Relaxed structures: Amm2 BaTiO3(100) on P63/mmc CaIn2P2(0001)

5 cells of BaTiO3(100) on 6 of CaIn2P2(0001), with [011] along [11-20]; the film is strained by +4.5% and +0.5% in the plane and −1.4% along its normal. The learned potential PET-MAD placed the film on the substrate, for up to three pairs of terminations. DFT then relaxed up to 6 Å on each side of the interface, with the rest of the substrate held and the rest of the film rigid, and the same atoms of each slab alone.

The interface (25 Ba, 18 Ca, 36 In, 75 O, 36 P and 25 Ti atoms), relaxed in r2SCAN+rVV10:
215
Lattice="4.0356 0 0 0 20.9696 0 0 0 57.6" pbc="T T F"
In 2.017 1.164 7.109
In 0 4.659 7.109
In 2.017 8.154 7.109
In 0 11.649 7.109
In 2.017 15.144 7.109
In 0 18.639 7.109
P 0.001 2.332 8.366
P 2.019 5.827 8.366
P 0.001 9.322 8.366
P 2.019 12.817 8.366
P 0.001 16.312 8.366
P 2.019 19.807 8.366
Ca 0.002 0.003 10.094
Ca 2.019 3.498 10.094
Ca 0.002 6.993 10.094
Ca 2.019 10.488 10.094
Ca 0.002 13.982 10.094
Ca 2.019 17.477 10.094
P 2.018 1.165 11.911
P 0 4.66 11.911
P 2.018 8.155 11.911
P 0 11.65 11.911
P 2.018 15.145 11.911
P 0 18.64 11.911
In 0 2.33 13.088
In 2.018 5.825 13.088
In 0 9.32 13.088
In 2.018 12.815 13.088
In 0 16.31 13.088
In 2.018 19.805 13.088
In 0 2.33 15.868
In 2.018 5.825 15.868
In 0 9.32 15.868
In 2.018 12.815 15.868
In 0 16.31 15.868
In 2.018 19.805 15.868
P 2.018 1.165 17.044
P 0 4.66 17.044
P 2.018 8.155 17.044
P 0 11.65 17.044
P 2.018 15.145 17.044
P 0 18.64 17.044
Ca 0 0 18.833
Ca 2.018 3.495 18.833
Ca 0 6.99 18.833
Ca 2.018 10.485 18.833
Ca 0 13.98 18.833
Ca 2.018 17.475 18.833
P 0 2.33 20.622
P 2.018 5.825 20.622
P 0 9.32 20.622
P 2.018 12.815 20.622
P 0 16.31 20.622
P 2.018 19.805 20.622
In 2.018 1.165 21.799
In 0 4.66 21.799
In 2.018 8.155 21.799
In 0 11.65 21.799
In 2.018 15.145 21.799
In 0 18.64 21.799
In 2.018 1.165 24.579
In 0 4.66 24.579
In 2.018 8.155 24.579
In 0 11.65 24.579
In 2.018 15.145 24.579
In 0 18.64 24.579
P 0 2.33 25.755
P 2.018 5.825 25.755
P 0 9.32 25.755
P 2.018 12.815 25.755
P 0 16.31 25.755
P 2.018 19.805 25.755
Ca 0.012 7.016 27.521
Ca 2.184 10.501 27.522
Ca 0.037 13.977 27.486
Ca 4.021 20.956 27.524
Ca 1.998 3.488 27.606
Ca 2.002 17.51 27.567
P 0.34 11.74 29.144
P 2.002 1.063 29.27
P 2.056 8.158 29.25
P 2.007 15.196 29.306
P 3.948 4.691 29.585
P 3.956 18.666 29.621
In 0.12 9.49 30.403
In 4.029 16.211 30.442
In 0.015 2.246 30.513
In 1.911 5.999 30.523
In 2.385 12.806 30.524
In 1.916 19.874 30.74
O 3.84 16.486 32.539
O 1.837 18.537 32.589
O 1.79 5.454 32.66
O 3.831 20.333 32.701
Ti 3.724 18.282 32.909
Ti 3.645 1.204 33.016
O 1.849 1.285 33.023
O 3.766 7.389 32.989
Ti 3.725 13.24 33.036
O 1.464 13.669 32.99
O 3.778 3.483 33.085
Ti 3.767 5.273 33.064
Ti 3.606 9.235 33.064
O 1.826 9.396 33.1
O 3.722 11.502 33.171
Ba 1.635 15.751 34.674
O 3.774 18.178 34.712
Ba 1.725 3.229 34.916
O 3.784 5.413 34.894
Ba 1.703 7.378 34.893
Ba 1.711 11.427 34.94
O 3.57 13.862 34.899
Ba 1.711 20.165 34.887
O 3.827 1.275 34.971
O 3.822 9.474 35.036
Ti 3.784 13.608 36.824
O 1.624 13.843 36.838
O 3.733 16.101 36.76
O 1.787 18.063 36.792
Ti 3.672 1.06 36.896
O 1.796 1.215 36.892
O 3.758 3.408 36.904
Ti 3.65 5.24 36.936
O 1.792 5.367 36.868
O 3.75 7.476 36.932
Ti 3.666 9.313 36.904
O 1.786 9.495 36.931
O 3.722 11.805 36.857
Ti 3.644 17.881 36.882
O 3.761 20.184 36.861
O 3.768 1.238 38.83
Ba 1.688 3.197 38.829
O 3.768 5.432 38.83
Ba 1.688 7.391 38.829
O 3.768 9.626 38.83
Ba 1.688 11.585 38.829
O 3.768 13.82 38.83
Ba 1.688 15.779 38.829
O 3.768 18.014 38.83
Ba 1.688 19.973 38.829
Ti 3.659 1.022 40.785
O 1.769 1.202 40.788
O 3.739 3.41 40.788
Ti 3.659 5.215 40.785
O 1.769 5.395 40.788
O 3.739 7.604 40.788
Ti 3.659 9.409 40.785
O 1.769 9.589 40.788
O 3.739 11.798 40.788
Ti 3.659 13.603 40.785
O 1.769 13.783 40.788
O 3.739 15.992 40.788
Ti 3.659 17.797 40.785
O 1.769 17.977 40.788
O 3.739 20.186 40.788
O 3.768 1.238 42.748
Ba 1.688 3.197 42.746
O 3.768 5.432 42.748
Ba 1.688 7.391 42.746
O 3.768 9.626 42.748
Ba 1.688 11.585 42.746
O 3.768 13.82 42.748
Ba 1.688 15.779 42.746
O 3.768 18.014 42.748
Ba 1.688 19.973 42.746
Ti 3.659 1.022 44.703
O 1.769 1.202 44.706
O 3.739 3.41 44.706
Ti 3.659 5.215 44.703
O 1.769 5.395 44.706
O 3.739 7.604 44.706
Ti 3.659 9.409 44.703
O 1.769 9.589 44.706
O 3.739 11.798 44.706
Ti 3.659 13.603 44.703
O 1.769 13.783 44.706
O 3.739 15.992 44.706
Ti 3.659 17.797 44.703
O 1.769 17.977 44.706
O 3.739 20.186 44.706
O 3.768 1.243 46.647
Ba 1.689 3.195 46.638
O 3.768 5.436 46.647
Ba 1.689 7.389 46.638
O 3.768 9.63 46.647
Ba 1.689 11.583 46.638
O 3.768 13.824 46.647
Ba 1.689 15.777 46.638
O 3.768 18.018 46.647
Ba 1.689 19.971 46.638
O 1.755 1.187 48.63
O 3.733 3.374 48.647
O 1.755 5.38 48.63
O 3.733 7.568 48.647
O 1.755 9.574 48.63
O 3.733 11.762 48.647
O 1.755 13.768 48.63
O 3.733 15.956 48.647
O 1.755 17.962 48.63
O 3.733 20.15 48.647
Ti 3.673 1.036 48.653
Ti 3.673 5.23 48.653
Ti 3.673 9.424 48.653
Ti 3.673 13.618 48.653
Ti 3.673 17.811 48.653
O 3.77 1.263 50.517
Ba 1.687 3.166 50.452
O 3.77 5.457 50.517
Ba 1.687 7.36 50.452
O 3.77 9.651 50.517
Ba 1.687 11.553 50.452
O 3.77 13.845 50.517
Ba 1.687 15.747 50.452
O 3.77 18.038 50.517
Ba 1.687 19.941 50.452

The strained slab of Amm2 BaTiO3(100) alone (25 Ba, 75 O and 25 Ti atoms), relaxed in r2SCAN+rVV10:
125
Lattice="4.0356 0 0 0 20.9696 0 0 0 30.72" pbc="T T F"
O 2.047 1.231 6.579
O 3.987 3.448 6.625
O 2.047 5.425 6.579
O 3.987 7.642 6.625
O 2.047 9.619 6.579
O 3.987 11.835 6.625
O 2.047 13.813 6.579
O 3.987 16.029 6.625
O 2.047 18.007 6.579
O 3.987 20.223 6.625
Ti 3.864 1.018 6.71
Ti 3.864 5.212 6.71
Ti 3.864 9.406 6.71
Ti 3.864 13.6 6.71
Ti 3.864 17.794 6.71
Ba 1.909 3.195 8.457
Ba 1.909 7.389 8.457
Ba 1.909 11.583 8.457
Ba 1.909 15.777 8.457
Ba 1.909 19.971 8.457
O 3.993 1.217 8.556
O 3.993 5.411 8.556
O 3.993 9.605 8.556
O 3.993 13.799 8.556
O 3.993 17.993 8.556
Ti 3.853 0.999 10.532
O 1.998 1.181 10.513
O 3.954 3.384 10.516
Ti 3.853 5.193 10.532
O 1.998 5.375 10.513
O 3.954 7.578 10.516
Ti 3.853 9.387 10.532
O 1.998 9.569 10.513
O 3.954 11.772 10.516
Ti 3.853 13.581 10.532
O 1.998 13.763 10.513
O 3.954 15.966 10.516
Ti 3.853 17.774 10.532
O 1.998 17.956 10.513
O 3.954 20.16 10.516
O 3.983 1.216 12.465
Ba 1.903 3.175 12.464
O 3.983 5.41 12.465
Ba 1.903 7.369 12.464
O 3.983 9.604 12.465
Ba 1.903 11.563 12.464
O 3.983 13.798 12.465
Ba 1.903 15.757 12.464
O 3.983 17.991 12.465
Ba 1.903 19.951 12.464
Ti 3.875 0.999 14.42
O 1.985 1.179 14.423
O 3.954 3.388 14.423
Ti 3.875 5.193 14.42
O 1.985 5.373 14.423
O 3.954 7.582 14.423
Ti 3.875 9.387 14.42
O 1.985 9.567 14.423
O 3.954 11.776 14.423
Ti 3.875 13.581 14.42
O 1.985 13.761 14.423
O 3.954 15.97 14.423
Ti 3.875 17.775 14.42
O 1.985 17.955 14.423
O 3.954 20.164 14.423
O 3.983 1.216 16.383
Ba 1.903 3.175 16.381
O 3.983 5.41 16.383
Ba 1.903 7.369 16.381
O 3.983 9.604 16.383
Ba 1.903 11.563 16.381
O 3.983 13.798 16.383
Ba 1.903 15.757 16.381
O 3.983 17.991 16.383
Ba 1.903 19.951 16.381
Ti 3.875 0.999 18.338
O 1.985 1.179 18.34
O 3.954 3.388 18.341
Ti 3.875 5.193 18.338
O 1.985 5.373 18.34
O 3.954 7.582 18.341
Ti 3.875 9.387 18.338
O 1.985 9.567 18.34
O 3.954 11.776 18.341
Ti 3.875 13.581 18.338
O 1.985 13.761 18.34
O 3.954 15.97 18.341
Ti 3.875 17.775 18.338
O 1.985 17.955 18.34
O 3.954 20.164 18.341
O 3.984 1.22 20.282
Ba 1.905 3.173 20.273
O 3.984 5.414 20.282
Ba 1.905 7.367 20.273
O 3.984 9.608 20.282
Ba 1.905 11.561 20.273
O 3.984 13.802 20.282
Ba 1.905 15.755 20.273
O 3.984 17.996 20.282
Ba 1.905 19.949 20.273
Ti 3.888 1.014 22.288
O 1.971 1.164 22.265
O 3.949 3.352 22.282
Ti 3.888 5.207 22.288
O 1.971 5.358 22.265
O 3.949 7.546 22.282
Ti 3.888 9.401 22.288
O 1.971 9.552 22.265
O 3.949 11.74 22.282
Ti 3.888 13.595 22.288
O 1.971 13.746 22.265
O 3.949 15.934 22.282
Ti 3.888 17.789 22.288
O 1.971 17.94 22.265
O 3.949 20.128 22.282
Ba 1.902 3.143 24.087
Ba 1.902 7.337 24.087
Ba 1.902 11.531 24.087
Ba 1.902 15.725 24.087
Ba 1.902 19.919 24.087
O 3.985 1.241 24.152
O 3.985 5.435 24.152
O 3.985 9.629 24.152
O 3.985 13.822 24.152
O 3.985 18.016 24.152

The interface (25 Ba, 18 Ca, 36 In, 75 O, 36 P and 25 Ti atoms), relaxed in r2SCAN+rVV10:
215
Lattice="4.0356 0 0 0 20.9696 0 0 0 57.6" pbc="T T F"
In 2.017 1.164 6.649
In 0 4.659 6.649
In 2.017 8.154 6.649
In 0 11.649 6.649
In 2.017 15.144 6.649
In 0 18.639 6.649
P 0.001 2.332 7.905
P 2.019 5.827 7.905
P 0.001 9.322 7.905
P 2.019 12.817 7.905
P 0.001 16.312 7.905
P 2.019 19.807 7.905
Ca 0.002 0.003 9.633
Ca 2.019 3.498 9.633
Ca 0.002 6.993 9.633
Ca 2.019 10.488 9.633
Ca 0.002 13.982 9.633
Ca 2.019 17.477 9.633
P 2.018 1.165 11.451
P 0 4.66 11.451
P 2.018 8.155 11.451
P 0 11.65 11.451
P 2.018 15.145 11.451
P 0 18.64 11.451
In 0 2.33 12.628
In 2.018 5.825 12.628
In 0 9.32 12.628
In 2.018 12.815 12.628
In 0 16.31 12.628
In 2.018 19.805 12.628
In 0 2.33 15.407
In 2.018 5.825 15.407
In 0 9.32 15.407
In 2.018 12.815 15.407
In 0 16.31 15.407
In 2.018 19.805 15.407
P 2.018 1.165 16.584
P 0 4.66 16.584
P 2.018 8.155 16.584
P 0 11.65 16.584
P 2.018 15.145 16.584
P 0 18.64 16.584
Ca 0 0 18.373
Ca 2.018 3.495 18.373
Ca 0 6.99 18.373
Ca 2.018 10.485 18.373
Ca 0 13.98 18.373
Ca 2.018 17.475 18.373
P 0 2.33 20.162
P 2.018 5.825 20.162
P 0 9.32 20.162
P 2.018 12.815 20.162
P 0 16.31 20.162
P 2.018 19.805 20.162
In 2.018 1.165 21.339
In 0 4.66 21.339
In 2.018 8.155 21.339
In 0 11.65 21.339
In 2.018 15.145 21.339
In 0 18.64 21.339
In 2.018 1.165 24.118
In 0 4.66 24.118
In 2.018 8.155 24.118
In 0 11.65 24.118
In 2.018 15.145 24.118
In 0 18.64 24.118
P 0 2.33 25.295
P 2.018 5.825 25.295
P 0 9.32 25.295
P 2.018 12.815 25.295
P 0 16.31 25.295
P 2.018 19.805 25.295
Ca 2.017 10.414 27.047
Ca 4.032 14.046 27.03
Ca 2.018 3.476 27.139
Ca 4.034 6.966 27.099
Ca 2.018 17.477 27.051
Ca 0.001 0.046 27.159
P 2.014 8.146 28.718
P 0.002 18.654 28.707
P 2.01 15.213 28.831
P 4.034 11.546 28.931
P 4.035 4.6 29.015
P 2.02 1.167 29.145
In 2.016 12.881 29.538
In 2.016 5.924 29.979
In 2.02 19.606 29.984
In 0.003 2.324 30.328
In 4.031 9.122 30.265
In 4.025 16.371 30.315
O 0.009 2.284 32.37
Ba 1.998 0.417 33.18
Ba 2.007 8.966 33.324
Ba 1.983 17.244 33.304
O 0.047 19.243 33.337
Ba 2.042 4.66 33.356
O 0.045 6.569 33.399
O 0.056 10.929 33.404
Ba 1.997 13.109 33.416
O 0.049 14.982 33.419
O 0.035 0.382 35.128
O 2.085 2.352 35.062
O 0.043 4.241 35.11
Ti 3.966 19.37 35.141
Ti 4.015 6.9 35.188
O 0.013 8.718 35.215
Ti 3.986 11.089 35.233
Ti 3.972 15.257 35.232
O 0.011 17.16 35.221
O 2.083 19.299 35.225
O 2.063 6.666 35.27
O 2.069 10.922 35.277
O 0.008 12.941 35.298
O 2.07 15.133 35.275
Ti 3.971 2.441 35.374
Ba 1.992 0.329 37.216
O 0.021 2.404 37.181
Ba 2.006 4.75 37.195
O 0.036 6.58 37.231
Ba 2.008 8.905 37.228
O 0.045 15.06 37.245
Ba 1.994 17.245 37.23
O 0.044 19.281 37.229
O 0.045 10.819 37.254
Ba 1.998 13.077 37.253
O 0.01 0.269 39.178
O 2.076 2.477 39.177
Ti 3.966 2.657 39.174
O 0.01 4.463 39.178
O 2.076 6.671 39.177
Ti 3.966 6.851 39.174
O 0.01 8.656 39.178
O 2.076 10.865 39.177
Ti 3.966 11.045 39.174
O 0.01 12.85 39.178
O 2.076 15.059 39.177
Ti 3.966 15.239 39.174
O 0.01 17.044 39.178
O 2.076 19.253 39.177
Ti 3.966 19.433 39.174
Ba 1.995 0.482 41.135
O 0.039 2.441 41.137
Ba 1.995 4.676 41.135
O 0.039 6.635 41.137
Ba 1.995 8.869 41.135
O 0.039 10.829 41.137
Ba 1.995 13.063 41.135
O 0.039 15.023 41.137
Ba 1.995 17.257 41.135
O 0.039 19.216 41.137
O 0.01 0.269 43.095
O 2.076 2.477 43.095
Ti 3.966 2.657 43.092
O 0.01 4.463 43.095
O 2.076 6.671 43.095
Ti 3.966 6.851 43.092
O 0.01 8.656 43.095
O 2.076 10.865 43.095
Ti 3.966 11.045 43.092
O 0.01 12.85 43.095
O 2.076 15.059 43.095
Ti 3.966 15.239 43.092
O 0.01 17.044 43.095
O 2.076 19.253 43.095
Ti 3.966 19.433 43.092
Ba 1.995 0.482 45.053
O 0.039 2.441 45.055
Ba 1.995 4.676 45.053
O 0.039 6.635 45.055
Ba 1.995 8.869 45.053
O 0.039 10.829 45.055
Ba 1.995 13.063 45.053
O 0.039 15.023 45.055
Ba 1.995 17.257 45.053
O 0.039 19.216 45.055
O 0.011 0.268 47.001
O 2.094 2.471 47.005
Ti 3.944 2.658 46.986
O 0.011 4.462 47.001
O 2.094 6.665 47.005
Ti 3.944 6.852 46.986
O 0.011 8.656 47.001
O 2.094 10.859 47.005
Ti 3.944 11.046 46.986
O 0.011 12.85 47.001
O 2.094 15.053 47.005
Ti 3.944 15.24 46.986
O 0.011 17.044 47.001
O 2.094 19.247 47.005
Ti 3.944 19.434 46.986
O 0.045 2.439 48.959
O 0.045 6.633 48.959
O 0.045 10.827 48.959
O 0.045 15.021 48.959
O 0.045 19.215 48.959
Ba 1.997 0.465 49.061
Ba 1.997 4.659 49.061
Ba 1.997 8.853 49.061
Ba 1.997 13.047 49.061
Ba 1.997 17.241 49.061
Ti 3.955 2.641 50.81
Ti 3.955 6.835 50.81
Ti 3.955 11.028 50.81
Ti 3.955 15.222 50.81
Ti 3.955 19.416 50.81
O 0.038 0.208 50.899
O 2.139 2.426 50.95
O 0.038 4.402 50.899
O 2.139 6.62 50.95
O 0.038 8.596 50.899
O 2.139 10.814 50.95
O 0.038 12.79 50.899
O 2.139 15.008 50.95
O 0.038 16.984 50.899
O 2.139 19.202 50.95

The strained slab of Amm2 BaTiO3(100) alone (25 Ba, 75 O and 25 Ti atoms), relaxed in r2SCAN+rVV10:
125
Lattice="4.0356 0 0 0 20.9696 0 0 0 30.72" pbc="T T F"
Ba 1.988 0.478 6.633
O 0.037 2.396 6.562
Ba 1.987 4.672 6.633
O 0.037 6.59 6.562
Ba 1.987 8.866 6.633
O 0.037 10.784 6.562
Ba 1.987 13.06 6.633
O 0.036 14.978 6.562
Ba 1.988 17.254 6.633
O 0.037 19.172 6.562
O 0.001 0.275 8.44
Ti 3.974 2.614 8.428
O 0.001 4.469 8.44
Ti 3.974 6.808 8.428
O 0.001 8.663 8.44
Ti 3.974 11.002 8.428
O 0.001 12.857 8.44
Ti 3.975 15.196 8.428
O 0.001 17.051 8.44
Ti 3.975 19.39 8.428
O 2.059 2.464 8.454
O 2.059 6.658 8.454
O 2.058 10.852 8.454
O 2.058 15.046 8.454
O 2.058 19.24 8.454
O 0.035 2.412 10.433
O 0.035 6.605 10.433
O 0.035 10.799 10.433
O 0.035 14.993 10.433
O 0.035 19.187 10.433
Ba 1.993 0.45 10.456
Ba 1.994 4.644 10.456
Ba 1.993 8.838 10.456
Ba 1.993 13.031 10.456
Ba 1.994 17.225 10.456
O 0.006 0.239 12.382
O 2.072 2.448 12.382
Ti 3.962 2.628 12.379
O 0.006 4.433 12.382
O 2.072 6.642 12.382
Ti 3.962 6.822 12.379
O 0.006 8.627 12.382
O 2.072 10.836 12.382
Ti 3.962 11.016 12.379
O 0.006 12.821 12.382
O 2.072 15.03 12.382
Ti 3.962 15.21 12.379
O 0.006 17.015 12.382
O 2.072 19.224 12.382
Ti 3.962 19.404 12.379
Ba 1.991 0.452 14.34
O 0.035 2.411 14.341
Ba 1.991 4.646 14.34
O 0.035 6.605 14.341
Ba 1.991 8.84 14.34
O 0.035 10.799 14.341
Ba 1.991 13.034 14.34
O 0.035 14.993 14.341
Ba 1.991 17.228 14.34
O 0.035 19.187 14.341
O 0.006 0.239 16.3
O 2.072 2.448 16.299
Ti 3.962 2.628 16.297
O 0.006 4.433 16.3
O 2.072 6.642 16.299
Ti 3.962 6.822 16.297
O 0.006 8.627 16.3
O 2.072 10.836 16.299
Ti 3.962 11.016 16.297
O 0.006 12.821 16.3
O 2.072 15.03 16.299
Ti 3.962 15.21 16.297
O 0.006 17.015 16.3
O 2.072 19.224 16.299
Ti 3.962 19.404 16.297
Ba 1.991 0.452 18.258
O 0.035 2.411 18.259
Ba 1.991 4.646 18.258
O 0.035 6.605 18.259
Ba 1.991 8.84 18.258
O 0.035 10.799 18.259
Ba 1.991 13.034 18.258
O 0.035 14.993 18.259
Ba 1.991 17.228 18.258
O 0.035 19.187 18.259
O 0.007 0.238 20.206
O 2.09 2.442 20.209
Ti 3.94 2.628 20.19
O 0.007 4.432 20.206
O 2.09 6.635 20.209
Ti 3.94 6.822 20.19
O 0.007 8.626 20.206
O 2.09 10.829 20.209
Ti 3.94 11.016 20.19
O 0.007 12.82 20.206
O 2.09 15.023 20.209
Ti 3.94 15.21 20.19
O 0.007 17.014 20.206
O 2.09 19.217 20.209
Ti 3.94 19.404 20.19
O 0.041 2.409 22.163
O 0.041 6.603 22.163
O 0.041 10.797 22.163
O 0.041 14.991 22.163
O 0.041 19.185 22.163
Ba 1.993 0.436 22.265
Ba 1.993 4.63 22.265
Ba 1.993 8.824 22.265
Ba 1.993 13.018 22.265
Ba 1.993 17.212 22.265
Ti 3.951 2.611 24.015
Ti 3.951 6.805 24.015
Ti 3.951 10.999 24.015
Ti 3.951 15.193 24.015
Ti 3.951 19.387 24.015
O 0.034 0.179 24.103
O 0.034 4.373 24.103
O 0.034 8.567 24.103
O 0.034 12.761 24.103
O 0.034 16.955 24.103
O 2.136 2.397 24.154
O 2.136 6.591 24.154
O 2.136 10.785 24.154
O 2.136 14.979 24.154
O 2.136 19.173 24.154
